Relaxed structures: Fm-3m YH2(111) on P63/mmc BN(0001)

4 cells of YH2(111) on 9 of BN(0001), with [01-1] along [11-20]; the film is strained by +2.2% and +2.2% in the plane and −0.6% along its normal. The learned potential PET-MAD placed the film on the substrate, for up to three pairs of terminations. DFT then relaxed up to 6 Å on each side of the interface, with the rest of the substrate held and the rest of the film rigid, and the same atoms of each slab alone.

The interface (54 B, 32 H, 54 N and 16 Y atoms), relaxed in r2SCAN+rVV10:
156
Lattice="7.5069 0 0 -3.7534 6.5011 0 0 0 43.2" pbc="T T F"
N 1.268 0.723 6.577
N 3.77 0.723 6.577
N 6.272 0.723 6.577
B 0.017 1.445 6.577
B 2.519 1.445 6.577
B 5.021 1.445 6.577
N 0.016 2.89 6.577
N 2.519 2.89 6.577
N 5.021 2.89 6.577
B -1.234 3.612 6.577
B 1.268 3.612 6.577
B 3.77 3.612 6.577
N -1.235 5.057 6.577
N 1.268 5.057 6.577
N 3.77 5.057 6.577
B -2.486 5.779 6.577
B 0.017 5.779 6.577
B 2.519 5.779 6.577
B 1.242 0.713 9.9
B 3.744 0.713 9.9
B 6.246 0.713 9.9
N -0.01 1.436 9.9
N 2.493 1.436 9.9
N 4.995 1.436 9.9
B -0.01 2.88 9.9
B 2.493 2.88 9.9
B 4.995 2.88 9.9
N -1.261 3.603 9.9
N 1.241 3.603 9.9
N 3.744 3.603 9.9
B -1.261 5.047 9.9
B 1.242 5.047 9.9
B 3.744 5.047 9.9
N -2.512 5.77 9.9
N -0.01 5.77 9.9
N 2.492 5.77 9.9
N 1.251 0.722 13.269
N 3.753 0.722 13.269
N 6.256 0.722 13.269
B 0 1.445 13.269
B 2.502 1.445 13.269
B 5.005 1.445 13.269
N 0 2.889 13.269
N 2.502 2.889 13.269
N 5.005 2.889 13.269
B -1.251 3.612 13.269
B 1.251 3.612 13.269
B 3.753 3.612 13.269
N -1.251 5.056 13.269
N 1.251 5.056 13.269
N 3.753 5.056 13.269
B -2.502 5.779 13.269
B 0 5.779 13.269
B 2.502 5.779 13.269
B 1.251 0.722 16.504
B 3.753 0.722 16.504
B 6.256 0.722 16.504
N 0 1.445 16.504
N 2.502 1.445 16.504
N 5.005 1.445 16.504
B 0 2.889 16.504
B 2.502 2.889 16.504
B 5.005 2.889 16.504
N -1.251 3.612 16.504
N 1.251 3.612 16.504
N 3.753 3.612 16.504
B -1.251 5.056 16.504
B 1.251 5.056 16.504
B 3.753 5.056 16.504
N -2.502 5.779 16.504
N 0 5.779 16.504
N 2.502 5.779 16.504
N 1.242 0.719 19.786
N 3.744 0.719 19.787
N 6.247 0.719 19.784
B -0.009 1.441 19.785
B 2.493 1.442 19.785
B 4.996 1.441 19.785
N -0.009 2.886 19.788
N 2.494 2.886 19.787
N 4.996 2.886 19.788
B -1.26 3.609 19.785
B 1.242 3.609 19.785
B 3.745 3.608 19.785
N -1.26 5.053 19.788
N 1.242 5.053 19.784
N 3.745 5.053 19.784
B -2.511 5.776 19.785
B -0.009 5.776 19.785
B 2.494 5.776 19.783
N 2.487 5.772 23.017
B 1.236 0.717 23.076
B 3.738 0.718 23.083
B 6.24 0.713 23.059
N -0.016 1.437 23.088
N 2.486 1.439 23.077
N 4.99 1.438 23.084
B -0.014 2.881 23.147
B 2.487 2.884 23.083
B 4.986 2.882 23.128
N 1.237 3.607 23.116
N 3.737 3.607 23.082
B -1.268 5.054 23.145
B 1.238 5.052 23.084
B 3.736 5.052 23.058
N -2.519 5.774 23.085
N -0.014 5.774 23.115
N -1.268 3.606 23.199
H 0.434 2.434 26.027
H 4.182 2.431 26.023
H -1.443 5.686 26.027
H 2.307 5.683 26.031
Y 0.432 0.266 26.913
Y 4.185 0.266 26.911
Y -1.444 3.517 26.902
Y 2.308 3.516 26.911
H 2.308 1.35 27.498
H 6.062 1.351 27.495
H 0.431 4.6 27.496
H 4.186 4.6 27.495
H 0.431 0.266 29.071
H 4.184 0.266 29.07
H -1.446 3.516 29.066
H 2.308 3.516 29.07
Y 2.307 1.35 29.778
Y 6.06 1.351 29.777
Y 0.429 4.6 29.777
Y 4.184 4.6 29.777
H 0.433 2.432 30.53
H 4.187 2.432 30.53
H -1.444 5.682 30.53
H 2.31 5.682 30.53
H 2.305 1.349 32.025
H 6.059 1.349 32.025
H 0.428 4.6 32.025
H 4.182 4.6 32.025
Y 0.432 2.433 32.751
Y 4.185 2.433 32.751
Y -1.445 5.684 32.751
Y 2.308 5.684 32.751
H 0.429 0.265 33.496
H 4.182 0.265 33.496
H -1.448 3.516 33.496
H 2.305 3.516 33.496
H 0.428 2.429 35.05
H 4.181 2.429 35.05
H -1.449 5.679 35.05
H 2.304 5.679 35.05
Y 0.431 0.265 35.683
Y 4.185 0.265 35.683
Y -1.445 3.516 35.683
Y 2.308 3.516 35.683
H 2.302 1.355 36.585
H 6.055 1.355 36.585
H 0.425 4.605 36.585
H 4.179 4.605 36.585

The strained slab of Fm-3m YH2(111) alone (32 H and 16 Y atoms), relaxed in r2SCAN+rVV10:
48
Lattice="7.5069 0 0 -3.7534 6.5011 0 0 0 24" pbc="T T F"
H 0.434 2.432 6.725
H 4.187 2.432 6.725
H -1.443 5.683 6.725
H 2.31 5.683 6.725
Y 0.435 0.265 7.642
Y 4.188 0.265 7.642
Y -1.442 3.515 7.642
Y 2.311 3.515 7.642
H 2.311 1.349 8.224
H 6.064 1.349 8.224
H 0.434 4.599 8.224
H 4.187 4.599 8.224
H 0.434 0.265 9.803
H 4.188 0.265 9.803
H -1.443 3.515 9.803
H 2.311 3.515 9.803
Y 2.311 1.349 10.51
Y 6.064 1.349 10.51
Y 0.434 4.599 10.51
Y 4.188 4.599 10.51
H 0.437 2.431 11.262
H 4.19 2.431 11.262
H -1.44 5.681 11.262
H 2.314 5.681 11.262
H 2.311 1.348 12.76
H 6.064 1.348 12.76
H 0.434 4.599 12.76
H 4.188 4.599 12.76
Y 0.438 2.432 13.486
Y 4.191 2.432 13.486
Y -1.439 5.682 13.486
Y 2.314 5.682 13.486
H 0.435 0.264 14.231
H 4.188 0.264 14.231
H -1.442 3.515 14.231
H 2.311 3.515 14.231
H 0.433 2.428 15.785
H 4.187 2.428 15.785
H -1.443 5.678 15.785
H 2.31 5.678 15.785
Y 0.437 0.264 16.419
Y 4.191 0.264 16.419
Y -1.44 3.515 16.419
Y 2.314 3.515 16.419
H 2.308 1.353 17.32
H 6.061 1.353 17.32
H 0.431 4.604 17.32
H 4.184 4.604 17.32
